Relaxed crystal structures

LiWO2(PO4) (P1), relaxed in r2SCAN:
{"group": "P1", "cell": {"a": 5.473, "b": 4.947, "c": 3.986, "alpha": 71.61, "beta": 89.96, "gamma": 71.69}, "sites": [["Li", "1a", 0.409, 0.336, 0.796], ["W", "1a", 0.6955, 0.6105, 0.2215], ["P", "1a", 0.1045, -0.0399, 0.2386], ["O", "1a", 0.3555, 0.9551, 0.034], ["O", "1a", 0.876, -0.0594, 1.0288], ["O", "1a", 1.0198, 0.2919, 0.2576], ["O", "1a", 0.1777, 0.7176, 0.5867], ["O", "1a", 0.7018, 0.6302, 0.6543], ["O", "1a", 0.5272, 0.3587, 0.2749]]}

LiMoO2(PO4) (P1), relaxed in r2SCAN:
{"group": "P1", "cell": {"a": 5.131, "b": 4.92, "c": 5.578, "alpha": 119.61, "beta": 95.68, "gamma": 78.75}, "sites": [["Mo", "1a", 0, 0, 0], ["Li", "1a", 0.3289, 0.2115, 0.6142], ["P", "1a", 0.5858, 0.6421, 0.099], ["O", "1a", 0.1313, 0.2531, 0.3046], ["O", "1a", 0.1183, 0.023, 0.739], ["O", "1a", 0.5934, 0.8854, 0.3933], ["O", "1a", 0.7803, 0.6824, 0.9214], ["O", "1a", 0.6653, 0.2933, 0.041], ["O", "1a", 0.3083, 0.641, -0.0426]]}

SrVO2(PO4) (C2), relaxed in r2SCAN:
{"group": "C2", "cell": {"a": 6.304, "b": 6.945, "c": 6.079, "beta": 115.81}, "sites": [["Sr", "2a", 0, 0, 0], ["V", "2b", 0, 0.3843, 0.5], ["P", "2b", 0, 0.7871, 0.5], ["O", "4c", 0.0958, 0.2524, 0.7477], ["O", "4c", 0.1046, 0.6535, 0.7231], ["O", "4c", 0.1832, 0.9223, 0.4774]]}

ZnVO2(PO4) (P1), relaxed in r2SCAN:
{"group": "P1", "cell": {"a": 5.71, "b": 5.089, "c": 5.377, "alpha": 122.1, "beta": 90.87, "gamma": 87.69}, "sites": [["V", "1a", 0, 0, 0], ["Zn", "1a", 0.3653, 0.1063, 0.5667], ["P", "1a", 0.6729, 0.5773, 0.0776], ["O", "1a", 0.173, 0.1361, 0.2846], ["O", "1a", 0.1496, -0.0675, 0.7143], ["O", "1a", 0.6425, 0.8526, 0.3875], ["O", "1a", 0.8677, 0.644, 0.9166], ["O", "1a", 0.7714, 0.2898, 0.0845], ["O", "1a", 0.4498, 0.4944, 0.9019]]}

MgVO2(PO4) (P1), relaxed in r2SCAN:
{"group": "P1", "cell": {"a": 5.319, "b": 4.913, "c": 4.165, "alpha": 70.21, "beta": 92.24, "gamma": 71.87}, "sites": [["Mg", "1a", 0.409, 0.336, 0.796], ["V", "1a", 0.6515, 0.6172, 0.2483], ["P", "1a", 0.041, -0.0103, 0.2247], ["O", "1a", 0.2877, 0.9817, 0.0262], ["O", "1a", 0.7931, -0.0201, 1.0187], ["O", "1a", 0.9692, 0.3111, 0.2609], ["O", "1a", 0.1177, 0.7277, 0.5649], ["O", "1a", 0.6506, 0.6231, 0.6347], ["O", "1a", 0.4724, 0.3895, 0.2648]]}

CdVO2(PO4) (P1), relaxed in r2SCAN:
{"group": "P1", "cell": {"a": 5.287, "b": 4.949, "c": 4.504, "alpha": 75.91, "beta": 99.14, "gamma": 73.33}, "sites": [["Cd", "1a", 0.395, 0.325, 0.79], ["V", "1a", 0.6851, 0.6318, 0.3223], ["P", "1a", 0.0783, 1.0109, 0.3003], ["O", "1a", 0.3205, 0.9778, 0.1356], ["O", "1a", 0.8275, 0.9689, 0.1087], ["O", "1a", 1.0116, 0.3328, 0.3267], ["O", "1a", 0.1717, 0.7925, 0.625], ["O", "1a", 0.7241, 0.6214, 0.6851], ["O", "1a", 0.5046, 0.412, 0.2908]]}

BaVO2(PO4) (C2), relaxed in r2SCAN:
{"group": "C2", "cell": {"a": 6.316, "b": 7.007, "c": 6.28, "beta": 113.56}, "sites": [["Ba", "2a", 0, 0, 0], ["V", "2b", 0, 0.4042, 0.5], ["P", "2b", 0, 0.8062, 0.5], ["O", "4c", 0.091, 0.2729, 0.7354], ["O", "4c", 0.091, 0.6739, 0.7129], ["O", "4c", 0.1877, 0.9409, 0.4873]]}

LiMoO2(PO4) (P1), relaxed in r2SCAN:
{"group": "P1", "cell": {"a": 5.385, "b": 4.904, "c": 4.217, "alpha": 71.17, "beta": 91.68, "gamma": 72.69}, "sites": [["Li", "1a", 0.409, 0.336, 0.796], ["Mo", "1a", 0.695, 0.6031, 0.2399], ["P", "1a", 0.0965, -0.0393, 0.225], ["O", "1a", 0.3435, 0.9574, 0.0331], ["O", "1a", 0.8595, -0.0539, 1.0165], ["O", "1a", 1.0159, 0.2901, 0.2513], ["O", "1a", 0.1651, 0.7137, 0.5593], ["O", "1a", 0.6948, 0.6105, 0.6412], ["O", "1a", 0.5163, 0.3666, 0.2465]]}

BeVO2(PO4) (P1), relaxed in r2SCAN:
{"group": "P1", "cell": {"a": 5.395, "b": 5.053, "c": 4.975, "alpha": 123.6, "beta": 90.97, "gamma": 88.88}, "sites": [["V", "1a", 0, 0, 0], ["Be", "1a", 0.351, 0.0838, 0.5645], ["P", "1a", 0.6462, 0.5665, 0.0835], ["O", "1a", 0.2017, 0.1156, 0.2931], ["O", "1a", 0.1434, 0.9276, 0.6784], ["O", "1a", 0.5883, 0.8584, 0.4113], ["O", "1a", 0.8405, 0.6494, 0.9103], ["O", "1a", 0.7793, 0.318, 0.1314], ["O", "1a", 0.4218, 0.4238, 0.8695]]}

BeVO2(PO4) (P1), relaxed in LDA:
{"group": "P1", "cell": {"a": 5.322, "b": 5.019, "c": 4.913, "alpha": 124, "beta": 91.31, "gamma": 88.77}, "sites": [["V", "1a", 0, 0, 0], ["Be", "1a", 0.3504, 0.0889, 0.5717], ["P", "1a", 0.6464, 0.5736, 0.0938], ["O", "1a", 0.2067, 0.1157, 0.2947], ["O", "1a", 0.1426, 0.9269, 0.6744], ["O", "1a", 0.5943, 0.8709, 0.4283], ["O", "1a", 0.8388, 0.6512, 0.9113], ["O", "1a", 0.783, 0.3232, 0.1392], ["O", "1a", 0.4146, 0.4317, 0.8833]]}
